Relaxed point defects in TaZn2Ag3O6 (C2/m)

Each is one defect in a periodic cell, named by the atoms that it adds and removes. Nearby atoms may have rearranged, and its site needn't be the most stable one. Unless it was free, the lattice is the bulk crystal's, which may come from another functional.

Ta in place of one Ag atom (Ag17O36Ta7Zn12, charge +3, atomic moments summing to 0.8 μB), loosely relaxed in r2SCAN:
72
Lattice="7.1438 0 -6.2957 5.3559 9.2593 -0.0012 8.924 0 6.292" pbc="T T T"
Ta 9.742 4.717 -6.02
O 11.681 7.827 -5.218
O 11.463 4.586 -5.082
O 8.584 3.881 -4.552
Ag 6.213 1.497 -3.192
Ag 9.666 2.446 -3.187
Ta 7.108 4.235 -3.172
Ag 8.963 6.456 -3.156
Ag 11.649 7.682 -3.15
Ag 14.271 9.087 -3.21
Ag 11.976 1.322 -3.098
Ag 14.265 6.089 -3.144
Ag 11.663 4.604 -2.995
O 8.321 3.449 -1.672
O 6.309 4.931 -1.596
O 16.87 7.887 -1.191
O 14.389 0.019 -1.091
O 8.987 0.06 -1.146
O 6.109 1.446 -1.083
O 11.588 1.563 -1.064
O 8.925 6.128 -1.087
O 6.197 7.838 -1.113
O 11.638 7.75 -1.081
O 9.067 9.195 -1.149
O 14.198 3.253 -1.007
O 11.731 4.61 -0.903
O 17.039 4.573 -0.937
O 14.319 6.017 -0.922
O 3.357 3.144 -0.755
Zn 16.038 2.993 -0.342
Zn 2.701 1.375 -0.174
Zn 5.312 6.185 -0.158
Ta 10.686 0.042 -0.075
Zn 7.935 1.514 -0.059
Ta 8.019 4.659 -0.092
Zn 16.13 6.29 -0.146
Zn 8.015 7.688 -0.064
Zn 18.738 7.821 -0.058
Zn 13.413 1.586 0.021
Zn 10.722 6.162 -0.036
Zn 13.419 7.704 0.011
Ta 5.349 9.229 0.007
Ta 10.732 9.185 -0.035
Zn 5.215 2.986 0.212
Zn 10.848 3.073 0.179
Ta 13.395 4.65 0.223
O 9.75 1.557 0.925
O 7.101 3.181 0.869
O 7.037 6.007 0.924
O 1.74 0.017 1.01
O 12.367 0.099 1.007
O 15.311 1.55 0.989
O 9.605 4.502 0.978
O 17.846 6.377 1.022
O 9.829 7.71 0.996
O 15.237 7.879 1.022
O 12.415 9.226 1.045
O 4.522 1.327 1.128
O 12.575 3.152 1.246
O 12.506 6.13 1.15
O 14.873 4.617 1.659
Ag 9.794 1.541 3.036
Ag 12.495 0.073 3.075
Ag 7.144 3.116 3.095
Ag 9.799 7.654 3.053
Ag 15.202 7.753 3.101
Ag 12.616 9.189 3.116
Ag 9.806 4.575 3.168
Ag 12.42 6.154 3.248
Ag 12.434 3.068 3.377
O 9.814 1.44 5.14
O 12.384 6.048 5.355

Ta in place of one Zn atom (Ag18O36Ta7Zn11, charge +3), loosely relaxed in r2SCAN:
72
Lattice="7.1438 0 -6.2957 5.3559 9.2593 -0.0012 8.924 0 6.292" pbc="T T T"
O 8.847 3.193 -5.26
O 11.649 7.788 -5.2
Ag 8.931 0.028 -3.197
Ag 11.608 1.558 -3.157
Ag 8.878 6.158 -3.193
Ag 6.268 1.532 -3.125
Ag 8.933 3.072 -3.14
Ag 6.226 4.626 -3.121
Ag 11.6 4.603 -3.147
Ag 14.327 6.176 -3.143
Ag 11.607 7.683 -3.101
Ag 8.927 9.231 -3.144
O 9.019 0 -1.11
O 6.207 1.442 -1.059
O 11.547 1.495 -1.076
O 3.462 3.136 -1.05
O 8.863 3.163 -1.066
O 17.018 4.481 -1.074
O 11.717 4.607 -1.083
O 8.854 6.086 -1.108
O 6.184 7.811 -1.114
O 16.939 7.808 -1.079
O 9.04 9.223 -1.069
O 14.369 0.083 -1.003
O 14.379 3.189 -1.05
O 6.299 4.629 -1.039
O 14.301 6.039 -1.037
O 11.586 7.751 -1.02
Ta 10.683 0.02 -0.045
Zn 2.763 1.492 -0.03
Zn 8.033 1.544 0.013
Zn 13.307 1.502 0.023
Zn 5.39 3.056 -0.015
Zn 10.687 3.075 0.007
Ta 16.064 3.079 0
Ta 8.042 4.627 -0.014
Ta 2.78 4.688 -0.034
Ta 13.29 4.691 0.003
Zn 5.412 6.144 0.029
Zn 10.656 6.204 -0.019
Zn 16.058 6.263 -0.007
Zn 8.078 7.704 -0.011
Zn 13.398 7.748 -0.026
Zn 18.7 7.742 0.029
Ta 5.355 9.129 -0.006
Ta 10.74 9.254 0.035
O 1.688 0.075 0.999
O 12.625 3.129 1.034
O 9.76 4.656 1.024
O 17.827 6.043 1
O 15.186 7.809 1.03
O 7.058 0.01 1.095
O 4.52 1.485 1.06
O 9.874 1.471 1.05
O 15.325 1.564 1.058
O 7.192 3.183 1.063
O 15.143 4.501 1.053
O 4.336 4.612 1.084
O 7.196 6.132 1.054
O 12.581 6.085 1.096
O 9.862 7.798 1.078
O 17.735 9.235 1.073
Ag 9.809 1.547 3.121
Ag 12.505 3.029 3.137
Ag 7.143 3.095 3.135
Ag 9.845 4.631 3.106
Ag 9.821 7.722 3.147
Ag 15.172 7.72 3.098
Ag 7.136 0.053 3.185
Ag 12.5 6.239 3.158
O 9.67 1.563 5.234
O 12.451 6.138 5.235

Ta in place of one Zn atom (Ag18O36Ta7Zn11, charge +2, atomic moments summing to 0.8 μB), relaxed in r2SCAN:
72
Lattice="7.1438 0 -6.2957 5.3559 9.2593 -0.0012 8.924 0 6.292" pbc="T T T"
O 8.844 3.2 -5.225
O 11.651 7.797 -5.205
Ag 8.926 0.019 -3.198
Ag 11.614 1.551 -3.157
Ag 8.856 6.166 -3.192
Ag 6.224 1.553 -3.109
Ag 8.912 3.066 -3.128
Ag 11.606 4.612 -3.143
Ag 14.353 6.164 -3.143
Ag 11.603 7.701 -3.112
O 11.55 1.482 -1.092
O 8.852 3.156 -1.063
O 14.399 3.199 -1.059
O 11.715 4.623 -1.093
O 8.832 6.097 -1.12
O 6.182 7.822 -1.106
O 16.94 7.8 -1.087
O 9.042 9.223 -1.058
O 14.372 9.227 -1.121
O 14.372 0.083 -1.008
O 6.211 1.444 -1.033
O 3.48 3.136 -0.985
O 17.029 4.487 -1.043
O 6.29 4.653 -1.025
O 14.312 6.039 -1.044
O 11.58 7.756 -1.032
Zn 10.653 6.208 -0.051
Ta 10.682 0.016 -0.045
Zn 2.763 1.493 -0.021
Zn 8.029 1.527 0.006
Zn 13.31 1.501 0.003
Zn 5.383 3.063 -0.009
Zn 10.693 3.079 -0.011
Ta 16.07 3.082 0.012
Ta 8.04 4.621 -0.012
Ta 2.774 4.686 -0.014
Ta 13.293 4.69 0.004
Zn 5.403 6.158 0.044
Zn 16.063 6.259 -0.012
Zn 8.071 7.7 -0.012
Zn 13.399 7.736 -0.032
Zn 18.704 7.741 0.025
Ta 5.359 9.155 -0.006
Ta 10.737 9.251 0.038
O 1.699 0.068 1.003
O 9.858 1.47 0.999
O 12.617 3.122 0.977
O 9.761 4.68 0.977
O 17.824 6.059 1.015
O 15.192 7.806 1.033
O 4.523 1.472 1.073
O 15.321 1.562 1.076
O 7.187 3.181 1.051
O 15.12 4.5 1.066
O 4.342 4.625 1.104
O 7.199 6.133 1.059
O 12.587 6.093 1.082
O 9.867 7.79 1.076
O 12.418 9.247 1.09
O 17.735 9.233 1.058
Ag 9.86 1.596 3.108
Ag 12.467 3.01 3.138
Ag 7.19 3.092 3.128
Ag 9.898 4.589 3.093
Ag 9.831 7.693 3.143
Ag 15.165 7.735 3.104
Ag 17.841 9.257 3.148
Ag 7.157 0.05 3.179
Ag 15.104 4.608 3.184
Ag 12.484 6.197 3.159
O 9.672 1.565 5.253
O 12.446 6.137 5.251

One Zn vacancy (Ag36O72Ta12Zn23, charge -2), relaxed in r2SCAN:
143
Lattice="-1.7803 0 -12.5876 -7.1438 -9.2593 6.2957 -7.1438 9.2593 6.2957" pbc="T T T"
Ag -5.345 -3.081 -9.409
Ag -5.353 -0.001 -9.432
Ag -2.695 1.559 -9.402
Ag -5.366 3.092 -9.426
O -2.726 -1.452 -7.372
O -5.263 0.005 -7.352
O -5.362 -3.145 -7.326
O -2.724 1.487 -7.331
O -5.402 3.163 -7.344
Ta -6.349 -4.687 -6.297
Zn -8.929 -3.148 -6.283
Zn -3.592 -3.099 -6.299
Zn -6.24 -1.577 -6.302
Ta -3.573 -0.011 -6.29
Zn -6.251 1.541 -6.287
Zn -3.576 3.092 -6.278
Ta -6.247 4.645 -6.28
O -9.76 7.758 -5.254
O -6.937 -6.09 -5.151
O -7.098 -3.152 -5.22
O -9.766 -1.457 -5.215
O -4.408 -1.433 -5.199
O -7.229 -0.004 -5.23
O -1.873 0.003 -5.227
O -9.768 1.47 -5.228
O -4.413 1.474 -5.225
O -7.089 3.158 -5.223
O -9.913 4.629 -5.242
O -7.065 6.084 -5.198
O -9.842 -7.916 -5.144
O -9.996 -4.497 -5.144
Ag -4.465 -4.621 -3.18
Ag -9.814 4.634 -3.161
Ag -9.815 7.713 -3.173
Ag -7.134 -6.19 -3.12
Ag -9.821 -4.61 -3.11
Ag -7.127 -3.072 -3.145
Ag -9.824 -1.552 -3.134
Ag -4.46 -1.55 -3.124
Ag -7.136 0.003 -3.145
Ag -1.78 -0.009 -3.146
Ag -9.815 1.557 -3.145
Ag -4.462 1.562 -3.145
Ag -7.133 3.079 -3.142
Ag -4.464 4.637 -3.11
Ag -7.132 6.185 -3.122
O -7.202 -6.09 -1.056
O -4.378 -4.629 -1.081
O -12.549 -3.171 -1.073
O -7.192 -3.157 -1.065
O -9.862 -1.466 -1.052
O -12.394 0.005 -1.069
O -7.048 0.002 -1.061
O -1.704 0.002 -1.069
O -9.868 1.476 -1.06
O -4.517 1.459 -1.066
O -12.542 3.157 -1.076
O -7.183 3.163 -1.06
O -9.698 4.618 -1.087
O -9.735 -4.624 -1.042
O -4.502 -1.466 -1.044
O -4.403 4.663 -1.027
O -7.184 6.107 -1.044
Zn -8.035 -7.716 0.004
Zn -5.352 -6.168 -0.01
Ta -8.036 -4.617 0.005
Zn -10.724 -3.076 0.009
Zn -5.349 -3.077 -0.001
Zn -13.433 -1.525 -0.016
Zn -8.036 -1.53 0.004
Zn -2.642 -1.526 0.023
Ta -10.73 0.018 0
Ta -5.342 0.018 0.009
Zn -8.036 1.546 0.004
Zn -13.442 1.575 0.004
Zn -2.631 1.574 0.007
Zn -10.742 3.117 0.015
Zn -5.331 3.115 -0.008
Ta -8.036 4.628 0.004
Zn -8.036 7.718 0.003
O -11.67 4.664 1.034
O -8.87 -6.092 1.064
O -11.694 -4.628 1.088
O -6.337 -4.623 1.051
O -8.88 -3.157 1.074
O -3.523 -3.17 1.081
O -11.572 -1.467 1.053
O -6.209 -1.466 1.061
O -14.369 0.004 1.079
O -9.024 0.002 1.069
O -3.678 0.008 1.078
O -11.554 1.46 1.076
O -6.205 1.475 1.069
O -8.891 3.163 1.067
O -3.533 3.157 1.082
O -6.375 4.617 1.095
O -8.887 6.107 1.053
Ag -8.938 -6.191 3.127
Ag -6.253 -4.608 3.119
Ag -11.614 -1.551 3.132
Ag -6.251 -1.553 3.143
Ag -8.94 3.079 3.148
Ag -8.941 6.186 3.131
Ag -8.946 -3.071 3.155
Ag -14.295 -0.008 3.157
Ag -8.936 0.003 3.154
Ag -11.611 1.562 3.155
Ag -6.258 1.556 3.153
Ag -6.26 4.633 3.169
Ag -6.259 7.712 3.183
O -6.23 -7.918 5.154
O -9.134 -6.091 5.159
O -6.083 -4.499 5.153
O -8.979 -3.15 5.23
O -6.309 -1.457 5.225
O -11.668 -1.432 5.207
O -14.2 0.003 5.236
O -8.845 -0.006 5.239
O -11.659 1.475 5.235
O -6.305 1.469 5.236
O -8.983 3.16 5.229
O -6.159 4.627 5.249
O -9.008 6.086 5.206
O -6.312 7.756 5.264
Ta -7.147 -9.129 6.299
Ta -9.727 -4.688 6.301
Zn -12.481 -3.1 6.309
Zn -9.835 -1.577 6.313
Ta -12.499 -0.011 6.3
Ta -7.147 -0.022 6.298
Zn -9.82 1.541 6.295
Zn -7.146 3.085 6.297
Ta -9.825 4.645 6.286
Zn -7.147 6.207 6.299
O -10.714 -3.145 7.335
O -13.349 1.489 7.341
O -13.348 -1.451 7.382
O -10.81 0.007 7.361
O -10.669 3.164 7.351
Ag -10.729 -3.082 9.417
Ag -10.719 0 9.442
Ag -13.378 1.56 9.412
Ag -10.708 3.094 9.433
